Relaxed crystal structures

ZnMnF6 (R-3), relaxed in r2SCAN:
{"group": "R-3", "cell": {"a": 4.938, "c": 13.272}, "sites": [["Zn", "3a", 0, 0, 0], ["Mn", "3b", 0, 0, 0.5], ["F", "18f", 0.0212, 0.3829, 0.2456]]}

Cu2Zn3F12 (R-3), relaxed in r2SCAN:
{"group": "R-3", "cell": {"a": 5.032, "c": 26.356}, "sites": [["Zn", "3a", 0, 0, 0], ["Zn", "6c", 0, 0, 0.1642], ["Cu", "6c", 0, 0, 0.4138], ["F", "18f", 0.0376, 0.3433, 0.0438], ["F", "18f", 0.3418, 0.3502, 0.1259]]}

KCuZnF6 (R-3m), relaxed in r2SCAN:
{"group": "R-3m", "cell": {"a": 5.528, "c": 27.065}, "sites": [["K", "6c", 0, 0, 0.1226], ["Cu", "6c", 0, 0, 0.2528], ["Zn", "3a", 0, 0, 0], ["Zn", "3b", 0, 0, 0.5], ["F", "18h", 0.1593, 0.8407, 0.2081], ["F", "18h", 0.1656, 0.8344, 0.7106]]}

NaCuZnF6 (R-3), relaxed in r2SCAN:
{"group": "R-3", "cell": {"a": 5.364, "c": 26.375}, "sites": [["Zn", "3a", 0, 0, 0], ["Zn", "3b", 0, 0, 0.5], ["Cu", "6c", 0, 0, 0.2512], ["Na", "6c", 0, 0, 0.1176], ["F", "18f", 0.3305, 0.2438, 0.0463], ["F", "18f", 0.9795, 0.4083, 0.127]]}

KAgZnF6 (R-3m), relaxed in r2SCAN:
{"group": "R-3m", "cell": {"a": 5.762, "c": 28.093}, "sites": [["K", "6c", 0, 0, 0.1228], ["Ag", "6c", 0, 0, 0.2529], ["Zn", "3a", 0, 0, 0], ["Zn", "3b", 0, 0, 0.5], ["F", "18h", 0.1565, 0.8435, 0.957], ["F", "18h", 0.1656, 0.8344, 0.2053]]}

AgCuZnF6 (R-3), relaxed in r2SCAN:
{"group": "R-3", "cell": {"a": 5.475, "c": 26.532}, "sites": [["Zn", "3a", 0, 0, 0], ["Zn", "3b", 0, 0, 0.5], ["Cu", "6c", 0, 0, 0.2525], ["Ag", "6c", 0, 0, 0.1214], ["F", "18f", 0.333, 0.2237, 0.045], ["F", "18f", 0.982, 0.4335, 0.126]]}

NaCuZnF6 (R-3), relaxed in r2SCAN:
{"group": "R-3", "cell": {"a": 5.354, "c": 25.931}, "sites": [["Cu", "3a", 0, 0, 0], ["Cu", "3b", 0, 0, 0.5], ["Zn", "6c", 0, 0, 0.2575], ["Na", "6c", 0, 0, 0.1209], ["F", "18f", 0.3036, 0.252, 0.0439], ["F", "18f", 0.9977, 0.422, 0.1278]]}

KCuZnF6 (R-3), relaxed in r2SCAN:
{"group": "R-3", "cell": {"a": 5.537, "c": 26.955}, "sites": [["Cu", "3a", 0, 0, 0], ["Cu", "3b", 0, 0, 0.5], ["Zn", "6c", 0, 0, 0.2567], ["K", "6c", 0, 0, 0.1231], ["F", "18f", 0.3148, 0.1843, 0.0418], ["F", "18f", 1.0019, 0.4951, 0.1272]]}

KCuZnF6 (F-43m), relaxed in r2SCAN:
{"group": "F-43m", "cell": {"a": 7.808}, "sites": [["Cu", "4a", 0, 0, 0], ["Zn", "4b", 0.5, 0.5, 0.5], ["K", "4c", 0.25, 0.25, 0.25], ["F", "24f", 0.2434, 0, 0]]}

KCuZnF6 (Imma), relaxed in r2SCAN:
{"group": "Imma", "cell": {"a": 7.193, "b": 7.069, "c": 10.218}, "sites": [["Zn", "4a", 0, 0, 0], ["Cu", "4c", 0.25, 0.25, 0.25], ["K", "4e", 0, 0.25, 0.6463], ["F", "4e", 0, 0.25, 0.9171], ["F", "4e", 0, 0.25, 0.3045], ["F", "16j", 0.2098, 0.058, 0.1263]]}

KCuZnF6 (F-43m), relaxed in HSE06:
{"group": "F-43m", "cell": {"a": 7.853}, "sites": [["Cu", "4a", 0, 0, 0], ["Zn", "4b", 0.5, 0.5, 0.5], ["K", "4c", 0.25, 0.25, 0.25], ["F", "24f", 0.241, 0, 0]]}
